Relaxed structures: In0.6875Ga0.3125As0.8125P0.1875/InAs0.1875P0.8125 on InP(001)

Each layer is strained to the substrate's lattice, and an alloy is one quasirandom cell.

A superlattice of the two layers (As25Ga6In42P23), relaxed in r2SCAN:
96
Lattice="8.3226 0 0 0 8.3226 0 0 0 35.7103" pbc="T T T"
In 4.208 0 0.678
In 4.172 4.156 0.724
Ga 8.309 4.202 0.71
In 8.28 8.281 0.707
As 2.088 0.012 2.181
As 1.966 4.153 2.168
As 6.355 4.163 2.187
P 6.238 8.319 2.2
In 6.29 2.03 3.715
In 2.046 6.257 3.715
In 6.274 6.288 3.711
In 2.024 2.066 3.766
As 4.173 2.068 5.24
As 4.154 6.248 5.214
As 0.005 6.357 5.324
As 8.3 1.954 5.396
In 0.013 4.187 6.772
In 4.142 4.172 6.759
In 4.179 8.303 6.812
Ga 8.292 8.277 6.844
P 6.338 8.215 8.212
As 6.233 4.27 8.277
As 1.98 8.317 8.292
As 2.084 4.168 8.358
In 6.28 2.032 9.615
Ga 6.235 6.296 9.639
Ga 2.041 2.069 9.668
Ga 2.1 6.259 9.689
P 4.18 6.294 10.915
As 4.076 2.041 11.009
As 8.315 6.185 11.036
As 0.082 2.156 11.133
In 4.152 4.233 12.421
Ga 0.014 4.197 12.495
In 4.184 8.26 12.537
In 8.307 8.303 12.586
As 2.003 4.201 13.939
As 6.325 4.173 13.897
P 6.232 8.317 14.039
As 2.098 8.302 14.088
In 2.075 2.127 15.547
In 6.249 2.084 15.486
In 6.268 6.244 15.499
In 2.056 6.211 15.605
As 4.183 2.115 17.079
As 8.303 2.095 17.097
As 4.194 6.212 17.076
As 8.29 6.234 17.139
In 4.209 8.317 18.602
In 8.275 0.014 18.664
In 4.175 4.171 18.682
In 8.312 4.152 18.701
P 2.091 4.171 20.149
As 2.1 8.315 20.141
P 6.234 4.168 20.16
P 6.222 8.318 20.157
In 2.129 2.12 21.644
In 6.197 2.087 21.607
In 6.237 6.235 21.639
In 2.084 6.204 21.68
P 4.176 2.097 23.139
As 8.312 2.094 23.126
P 4.174 6.226 23.131
P 8.308 6.224 23.125
In 4.168 4.165 24.627
In 4.201 8.32 24.575
In 8.281 8.279 24.61
In 8.317 4.2 24.662
P 2.091 4.167 26.109
P 6.232 4.166 26.109
As 2.089 8.317 26.102
P 6.231 8.316 26.104
In 2.084 2.116 27.614
In 6.238 2.083 27.566
In 2.088 6.206 27.622
In 6.233 6.237 27.575
P 4.176 2.082 29.066
P 8.307 2.09 29.05
P 4.176 6.237 29.063
P 8.307 6.229 29.05
In 4.169 4.167 30.528
In 8.316 4.159 30.532
In 4.2 8.313 30.527
In 8.282 8.32 30.497
P 2.085 4.169 31.988
P 6.239 4.168 31.987
As 2.066 8.308 32.032
P 6.256 8.307 32.029
In 6.223 2.1 33.447
In 2.104 2.136 33.501
In 2.064 6.178 33.543
In 6.259 6.211 33.494
P 4.182 2.093 34.946
As 8.305 2.184 35.021
P 8.306 6.132 35.027
P 4.177 6.224 34.955
